Relaxed structures: amorphous In63Si26Sn11 oxide

A learned potential made each cell by melting and quenching, and DFT then relaxed it at 0 K.

A cell of the glass, with its volume free (In24O64Si10Sn4), relaxed in r2SCAN+rVV10:
102
Lattice="11.0127 0 0 0 11.0127 0 0 0 11.0127" pbc="T T T"
Si 5.761 3.216 0.013
O 9.08 4.764 0.132
Sn 2.566 3.282 0.331
In 10.232 9.173 0.31
Sn 8.092 0.704 0.429
In 5.998 9.466 0.463
O 7.034 2.617 0.901
O 4.473 2.71 0.923
O 8.275 9.558 0.934
In 1.547 6.402 0.959
O 5.923 7.502 1.164
O 1.53 0.447 1.293
O 0.791 3.077 1.341
O 3.113 4.959 1.365
O 6.277 0.202 1.5
In 8.15 4.294 1.862
O 8.972 0.819 2.2
O 0.017 5.828 2.277
O 10.832 9.661 2.31
O 4.289 8.852 2.508
O 1.923 7.689 2.649
Si 0.941 10.803 2.649
In 5.812 1.802 2.692
Si 5.517 7.778 2.744
O 6.461 4.141 3.047
In 8.6 9.699 2.984
In 0.541 3.996 3.201
In 4.233 4.677 3.174
O 9.468 3.603 3.303
O 2.274 10.243 3.322
Si 2.904 8.772 3.372
O 5.113 6.481 3.556
O 6.653 8.632 3.573
O 9.131 7.814 3.695
O 0.367 0.84 3.817
O 4.28 2.567 3.833
In 0.069 7.199 3.833
O 2.345 4.623 3.98
In 9.281 1.692 4.124
O 7.13 1.86 4.338
O 8.785 10.694 4.823
O 3.207 8.425 4.912
O 5.038 10.989 5.042
In 7.232 3.912 5.082
In 7.648 7.48 5.138
O 0.596 8.656 5.209
O 0.708 2.877 5.261
Si 0.899 1.261 5.415
Sn 4.071 1.683 5.621
O 8.312 5.605 5.59
O 0.384 5.835 5.575
O 2.369 0.701 5.68
In 7.017 0.291 5.804
O 5.498 4.712 5.912
O 8.935 2.955 6.029
In 2.055 4.483 6.028
O 3.381 6.21 6.118
O 5.772 7.46 6.218
In 4.53 9.274 6.185
In 10.225 9.669 6.324
O 10.833 0.624 6.43
Si 4.929 6.111 6.548
In 1.803 7.56 6.593
O 8.531 8.575 6.682
O 5.726 1.917 6.833
O 3.371 3.121 6.83
In 9.915 4.974 6.773
O 6.141 9.937 7.308
O 8.015 0.639 7.667
O 3.155 8.832 7.786
O 1.645 5.575 7.912
O 0.298 8.276 7.868
Sn 8.774 2.395 8.021
In 5.103 3.681 7.977
O 7.46 3.973 8.177
O 4.977 5.794 8.175
O 10.369 3.526 8.351
O 9.663 6.228 8.545
In 7.532 8.91 8.471
O 3.932 0.175 8.639
In 5.898 0.641 8.59
Si 10.45 7.576 9.038
Si 3.38 9.765 9.14
Si 2.305 5.287 9.333
O 9.338 8.705 9.445
O 3.376 4.046 9.539
O 5.695 2.453 9.611
In 7.896 5.461 9.57
O 6.885 7.276 9.575
O 7.033 10.596 9.985
O 8.94 1.992 10.106
O 2.889 6.611 10.138
O 4.496 8.95 10.077
O 2.061 10.13 10.05
O 1.587 1.878 10.157
In 4.97 6.719 10.204
O 1.152 4.784 10.421
In 10.587 3.337 10.513
O 0.188 7.471 10.544
O 10.669 0.013 10.555
Si 1.221 0.376 10.695
O 6.014 4.814 10.815

A cell of the glass, with its volume free (In24O64Si10Sn4), relaxed in r2SCAN+rVV10:
102
Lattice="11.0747 0 0 0 11.0747 0 0 0 11.0747" pbc="T T T"
O 8.662 5.22 0.009
In 5.233 2.234 0.069
O 8.969 8.073 0.145
O 6.74 10.89 0.099
Si 8.396 3.651 0.36
O 1.235 7.987 0.47
O 3.911 3.923 0.558
Sn 7.323 6.802 0.57
In 4.992 9.905 0.576
O 6.798 3.44 0.684
O 5.524 6.023 0.929
In 8.449 10.036 0.944
In 10.429 6.746 0.99
In 2.026 3.658 1.536
O 6.639 8.579 1.571
O 0.531 2.143 1.683
O 0.413 5.131 1.766
O 8.872 3.22 1.893
O 5.482 1.348 1.991
O 3.945 9.277 2.192
O 8.449 6.495 2.254
In 1.959 8.547 2.332
O 3.033 1.846 2.617
In 6.991 2.739 2.763
O 10.986 7.646 2.935
O 9.065 10.484 2.946
O 0.923 10.138 3.032
In 10.489 3.518 3.065
In 1.275 1.022 3.304
Si 4.482 1.602 3.292
In 5.528 8.473 3.335
O 2.564 6.981 3.522
O 7.204 4.593 3.7
Si 8.319 5.791 3.703
O 1.387 3.787 3.757
O 5.125 2.979 3.926
In 0.802 5.874 3.859
O 10.303 1.65 3.962
Si 9.032 0.6 4.109
O 7.57 1.269 4.119
O 9.768 5.24 4.147
In 10.426 9.262 4.177
O 4.584 0.371 4.322
O 5.001 6.997 4.606
O 7.511 6.807 4.677
In 5.443 4.921 4.764
O 6.792 9.309 4.909
O 1.54 0.446 5.35
O 3.491 5.009 5.439
Sn 3.162 7.032 5.479
O 9.52 10.986 5.488
O 9.262 8.293 5.641
In 6.088 0.128 5.691
Si 7.664 8.096 5.653
O 3.13 9.107 5.686
O 1.238 6.406 5.898
O 0.568 9.131 5.95
Si 1.859 10.086 6.042
O 10.005 3.317 6.274
In 10.91 1.469 6.392
In 2.668 3.835 6.831
O 6.059 4.804 6.766
O 6.953 1.503 6.913
In 10.761 7.331 6.891
O 9.368 5.84 7.217
O 7.141 7.862 7.163
O 4.115 7.24 7.341
O 1.532 2.263 7.383
O 4.906 10.477 7.354
Si 9.528 4.259 7.504
O 4.187 2.614 7.74
O 2.15 10.412 7.667
Sn 6.135 3.115 7.808
O 8.153 3.578 8.142
In 5.875 6.389 8.126
Sn 3.663 9.025 8.097
O 10.419 0.795 8.317
O 2.115 4.97 8.427
O 10.356 8.429 8.591
O 7.884 10.44 8.604
In 2.77 1.268 8.732
In 8.506 1.42 8.707
O 10.615 4.089 8.723
In 8.346 8.471 8.924
O 2.055 8.176 9.078
In 5.952 10.945 9.097
In 0.197 10.112 9.292
O 6.471 1.969 9.432
Si 0.915 4.553 9.399
O 5.211 4.907 9.524
O 6.94 7.202 9.714
O 4.812 9.107 9.722
O 1.489 0.408 10.129
O 0.646 6.04 10.145
O 4.208 0.673 10.254
Si 1.89 7.134 10.307
O 9.117 2.517 10.514
O 1.284 3.395 10.498
In 11.023 1.636 10.835
O 3.246 6.366 10.768
Si 4.507 5.321 10.94
O 10.008 10.811 10.911

A cell of the glass, with its volume free (In24O64Si10Sn4), relaxed in r2SCAN+rVV10:
102
Lattice="10.9898 0 0 0 10.9898 0 0 0 10.9898" pbc="T T T"
O 8.801 4.161 0.047
O 7.539 1.776 0.101
In 10.671 5.155 0.057
O 0.285 3.126 0.158
O 9.719 6.984 0.218
O 3.133 4.528 0.589
Sn 5.815 2.459 0.943
In 9.405 2.167 1.042
In 2.176 2.564 0.997
O 7.773 9.113 0.965
In 7.532 5.454 1.085
O 1.207 0.158 1.477
In 0.716 7.544 1.527
O 9.521 0.232 1.888
O 0.317 5.545 2.036
O 3.976 2.487 2.09
O 5.205 6.711 2.264
O 5.058 10.062 2.273
O 6.235 3.998 2.371
In 4.255 4.814 2.376
O 6.348 1.232 2.47
In 7.383 10.354 2.477
Si 10.949 10.693 2.472
O 0.903 2.793 2.564
O 2.447 7.562 2.814
O 10.816 9.067 2.782
O 8.935 3.093 2.868
O 8.396 6.006 2.963
Sn 4.222 8.46 2.987
In 4.301 0.802 3.451
In 10.226 4.593 3.494
O 7.508 8.678 3.744
O 0.279 0.494 3.901
Si 0.976 1.989 3.944
In 6.579 6.672 3.877
In 9.371 7.81 3.948
In 7.206 2.41 3.969
O 3.209 5.06 4.201
O 8.141 0.37 4.333
O 3.387 10.036 4.277
O 2.507 1.801 4.465
O 10.798 6.412 4.537
In 1.839 6.686 4.689
O 4.933 7.797 4.72
O 0.12 3.038 4.876
O 5.445 1.453 5.069
O 5.716 4.989 5.095
O 9.643 9.268 5.468
Si 4.164 4.864 5.568
Si 8.551 10.503 5.62
O 7.926 3.096 5.725
O 7.642 6.935 5.735
O 1.917 8.504 5.776
Si 3.049 9.725 5.837
In 9.814 2.582 6.419
In 7.58 5.01 6.409
O 3.622 6.177 6.433
In 6.106 8.281 6.394
O 3.839 3.608 6.462
O 7.239 10.052 6.51
O 2.069 10.876 6.5
In 2.646 1.995 6.561
In 0.303 9.765 6.611
O 9.482 0.434 6.663
O 9.736 4.802 6.673
O 4.41 9.72 6.775
In 5.757 0.653 6.922
O 1.237 5.8 6.936
O 0.788 2.231 7.417
Si 10.742 5.586 7.644
Si 2.619 6.273 7.725
O 4.031 1.315 8.038
O 10.179 7.031 8.083
O 5.464 7.398 8.099
O 6.805 4.614 8.221
O 2.473 7.738 8.336
O 7.013 1.18 8.426
O 9.297 2.551 8.472
O 10.766 9.834 8.584
In 8.804 0.187 8.793
O 3.025 5.199 8.925
O 0.086 4.667 8.963
Sn 0.173 2.6 9.233
In 4.127 8.639 9.207
In 7.488 3.081 9.407
In 5.702 5.854 9.433
O 8.311 9.107 9.434
Si 3.612 0.98 9.565
Sn 10.113 8.186 9.681
O 3.067 10.421 9.714
O 2.146 1.744 9.955
O 5.777 9.392 10.126
O 10.312 0.917 10.162
In 1.051 10.697 10.383
Si 2.895 5.759 10.503
O 4.114 6.826 10.583
O 7.031 6.979 10.631
Si 7.119 8.654 10.587
O 4.646 1.469 10.656
O 6.012 4.182 10.759
O 1.454 6.382 10.765
O 0.555 8.843 10.916

A cell of the glass, with its volume free (In24O64Si10Sn4), relaxed in r2SCAN+rVV10:
102
Lattice="10.9982 0 0 0 10.9982 0 0 0 10.9982" pbc="T T T"
O 3.864 0.786 0.035
O 1.545 3.23 0.28
O 6.581 5.421 0.268
O 4.369 8.848 0.334
O 9.677 5.542 0.366
O 9.831 1.487 0.745
O 4.541 3.189 0.945
In 10.463 3.612 0.905
O 1.581 6.589 0.873
O 10.351 9.229 1.049
In 6.311 9.87 1.12
In 0.237 0.074 1.338
Si 4.422 1.589 1.349
In 2.663 4.579 1.312
O 4.193 6.064 1.515
O 6.525 7.856 1.481
In 7.882 1.672 1.631
In 8.096 6.427 1.572
O 5.86 0.903 1.674
O 1.993 9.365 2.034
O 8.601 3.569 2.08
In 0.338 7.881 2.32
In 3.433 7.867 2.282
O 8.008 10.638 2.276
O 0.74 4.455 2.379
O 3.44 1.468 2.627
O 9.542 7.111 2.966
O 0.717 0.647 3.232
In 5.327 5.295 3.181
O 4.561 9.577 3.258
O 3.36 4.463 3.473
O 7.357 5.736 3.553
O 1.849 6.912 3.746
In 2.592 10.698 3.652
O 5.846 3.362 3.8
In 8.006 3.674 4.059
Sn 1.483 4.855 4.119
O 4.721 7.146 4.064
O 6.92 8.819 4.1
O 8.867 1.546 4.187
Sn 7.813 10.771 4.239
Si 5.319 8.623 4.344
O 0.251 8.939 4.409
In 3.911 2.601 4.458
In 10.954 1.95 4.648
In 8.352 7.343 4.648
O 10.194 4.105 4.684
O 1.687 3.09 5.018
O 6.274 0.482 5.188
O 3.251 0.844 5.258
O 2.783 9.305 5.337
O 8.962 9.556 5.402
Sn 1.56 7.824 5.687
Si 10.56 9.755 5.655
O 0.811 5.839 5.836
O 10.951 0.308 6.044
Si 10.391 5.003 6.035
O 5.231 8.932 6.011
O 7.723 3.505 6.107
O 9.237 6.111 6.149
O 6.893 6.979 6.341
O 4.669 2.79 6.54
In 6.593 1.863 6.657
In 3.903 10.6 6.696
O 0.221 8.919 6.91
Si 6.183 8.181 7.127
In 7.563 5.191 7.238
O 10.463 3.987 7.263
O 4.019 5.232 7.263
O 2.556 7.386 7.408
Si 4.563 3.788 7.799
O 7.15 9.219 7.866
O 5.424 0.206 8.009
In 0.743 0.013 8.088
O 7.814 0.886 8.07
Si 3.78 6.615 8.066
O 5.177 7.499 8.232
O 1.142 2.213 8.275
O 6.104 4.063 8.313
O 2.737 10.729 8.405
Si 0.319 3.604 8.597
Si 6.826 10.659 8.636
O 1.305 4.824 8.997
O 8.368 5.22 9.039
O 9.954 10.671 9.029
O 3.968 3.236 9.186
O 10.499 6.868 9.187
In 9.058 1.46 9.703
O 10.198 3.221 9.712
O 3.49 6.4 9.666
O 1.305 8.614 9.822
In 2.481 1.981 9.938
Si 9.182 6.212 9.945
Sn 1.403 6.631 9.877
In 10.069 8.9 10.035
O 7.063 10.421 10.206
In 5.996 3.653 10.424
O 8.416 7.582 10.421
O 1.251 0.319 10.539
In 2.821 9.916 10.456
O 7.401 2.247 10.659
In 5.33 7.009 10.926

A cell of the glass, with its volume free (In24O64Si9Sn5), relaxed in r2SCAN+rVV10:
102
Lattice="11.0675 0 0 0 11.0675 0 0 0 11.0675" pbc="T T T"
O 10.13 2.366 0.046
O 2.1 7.356 0.141
O 5.98 5.59 0.265
Si 1.75 8.95 0.309
Sn 4.946 3.829 0.386
In 4.303 0.04 0.647
In 1.633 3.792 0.592
In 8.27 3.264 0.685
O 4.192 2.074 0.898
O 6.167 10.001 1.025
O 10.523 6.901 1.167
O 10.248 0.031 1.43
In 9.986 9.048 1.466
O 8.618 5.217 1.658
O 1.601 2.068 1.794
O 6.437 3.506 1.78
O 1.469 9.303 1.852
O 0.055 4.279 2.022
Sn 10.742 1.838 2.134
Si 10.15 5.567 2.09
O 5.636 7.575 2.13
O 3.272 4.212 2.245
Si 6.507 8.952 2.213
In 6.592 5.639 2.303
O 8.83 2.38 2.508
O 8.078 8.63 2.464
O 3.974 0.118 2.735
In 3.459 2.195 2.992
O 2.827 6.775 3.188
Si 3.232 5.221 3.525
O 10.261 6.162 3.616
O 10.482 8.973 3.636
O 5.852 9.526 3.641
In 1.524 8.399 3.665
O 11.033 1.028 3.908
In 7.319 2.339 3.927
O 4.858 5.378 3.875
Si 4.471 10.393 4.049
In 4.707 7.533 4.086
O 5.323 2.619 4.159
O 7.194 6.471 4.159
In 8.88 7.622 4.272
O 3.386 9.215 4.406
O 2.258 4.649 4.681
In 9.74 10.653 4.69
O 7.936 0.544 4.793
O 2.803 1.838 4.957
In 0.462 5.489 5.212
O 4.996 0.121 5.308
O 10.555 3.548 5.28
O 7.889 3.886 5.415
In 0.862 1.964 5.534
O 1.144 7.459 5.497
In 6.402 5.425 5.761
O 8.514 9.016 5.755
O 4.922 6.963 6.05
In 4.622 2.048 6.07
Si 9.312 4.066 6.233
O 10.888 0.226 6.332
O 9.726 5.657 6.407
In 6.902 10.688 6.398
O 5.397 3.99 6.895
O 6.403 1.5 7.152
In 1.624 8.14 7.343
O 5.301 9.657 7.317
O 1.026 2.776 7.475
O 7.2 6.68 7.513
O 9.213 3.188 7.632
In 8.815 8.179 7.732
O 1.818 10.253 7.679
Sn 5.414 7.755 7.823
O 10.726 9.057 7.773
Si 0.197 10.611 7.751
O 3.421 1.508 7.896
O 3.123 4.088 8.161
O 7.904 10.036 8.213
Si 4.718 4.299 8.319
Si 2.362 2.641 8.406
O 3.483 8.141 8.45
In 3.713 10.48 8.515
O 1.22 6.604 8.643
In 7.307 2.452 8.67
O 4.948 5.856 8.747
O 10.826 0.584 8.898
In 10.717 3.136 9.174
O 9.222 6.965 9.425
O 5.382 3.331 9.458
In 3.092 6.427 9.693
O 6.32 8.095 9.656
In 7.311 6.107 9.775
O 5.198 11.012 9.83
O 1.723 2.514 9.879
O 8.015 4.083 9.854
Sn 6.953 10.051 10.028
O 7.718 1.083 10.226
Sn 11.044 6.826 10.224
O 0.199 4.822 10.359
In 9.673 0.284 10.531
O 0.253 8.923 10.639
O 2.808 10.003 10.712
O 3.287 4.722 10.8
O 8.693 9.523 10.857

A cell of the glass, with its volume free (In24O64Si10Sn4), relaxed in r2SCAN+rVV10:
102
Lattice="10.9549 0 0 0 10.9549 0 0 0 10.9549" pbc="T T T"
In 4.665 4.507 0.034
O 6.746 1.356 0.109
O 6.631 9.389 0.14
In 8.205 4.922 0.177
O 9.84 10.346 0.227
In 1.225 3.949 0.268
In 2.6 9.097 0.393
In 8.667 1.038 0.767
In 0.22 6.876 0.787
O 4.385 7.595 0.995
O 1.204 0.06 1.113
O 6.388 4.46 1.128
O 9.507 7.994 1.363
O 8.424 2.978 1.561
O 4.214 9.977 1.64
O 2.398 2.768 1.756
O 10.874 3.237 1.845
O 1.321 5.496 1.797
O 1.319 8.35 2.039
O 3.945 4.866 2.066
O 9.171 5.372 2.119
In 10.626 9.695 2.187
Si 4.929 8.564 2.253
In 6.532 2.933 2.544
Si 9.523 3.813 2.485
In 0.918 1.547 2.59
O 6.409 8.144 2.65
O 9.901 0.693 2.748
O 4.58 2.283 2.777
Si 3.429 3.501 2.792
In 8.204 7.278 2.837
In 2.654 6.559 2.897
In 3.868 0.347 3.185
O 3.867 8.189 3.479
O 7.298 1.222 3.624
O 9.161 8.865 3.865
O 9.226 3.414 4.007
O 2.056 0.597 4.073
O 5.415 10.276 4.055
O 2.882 3.865 4.245
O 6.257 3.833 4.423
O 7.741 6.085 4.487
Si 6.412 0.381 4.741
In 9.2 1.366 4.804
O 4.995 6.16 4.753
Si 6.352 5.362 4.938
O 2.336 6.733 5.063
O 10.549 10.589 5.16
O 0.107 7.94 5.314
Si 9.923 9.086 5.264
O 0.114 4.783 5.503
O 5.45 1.378 5.596
In 4.262 8.013 5.58
In 9.034 4.822 5.714
O 7.568 10.812 5.77
O 0.127 2.097 5.929
In 3.414 4.898 5.964
In 1.333 0.326 6.094
Si 1.439 7.586 6.153
O 8.288 2.746 6.385
Si 0.467 3.6 6.538
O 6.646 4.972 6.531
O 2.206 9.043 6.5
Sn 6.231 2.871 6.602
O 9.232 9.012 6.724
O 4.842 9.613 6.744
O 1.983 3.757 7.053
O 3.923 6.575 7.143
O 4.518 3.556 7.251
O 8.879 6.196 7.264
O 2.797 0.854 7.434
O 1.199 6.771 7.544
In 6.727 10.029 7.606
O 10.477 3.874 7.868
O 10.932 10.691 8.15
Si 9.729 9.577 8.172
Sn 3.527 10.114 8.224
In 7.045 6.061 8.325
O 6.806 1.866 8.381
O 6.595 8.096 8.403
In 8.867 2.663 8.508
In 10.449 6.118 8.538
In 3.039 2.733 8.581
O 8.409 10.317 8.795
O 5.228 0.059 9.048
In 2.986 6.583 8.983
O 10.016 8.264 9.122
O 7.785 4.279 9.232
O 3.922 8.541 9.442
O 5.145 6.024 9.62
Si 5.87 1.434 9.712
O 2.181 10.384 9.733
O 1.474 2.265 9.917
O 2.799 4.624 9.918
O 4.678 2.528 9.981
Sn 0.506 0.516 10.097
O 9.804 1.794 10.113
Sn 5.681 7.883 10.278
O 1.656 7.436 10.361
O 10.432 5.29 10.474
O 7.599 6.819 10.496
In 8.501 8.774 10.565
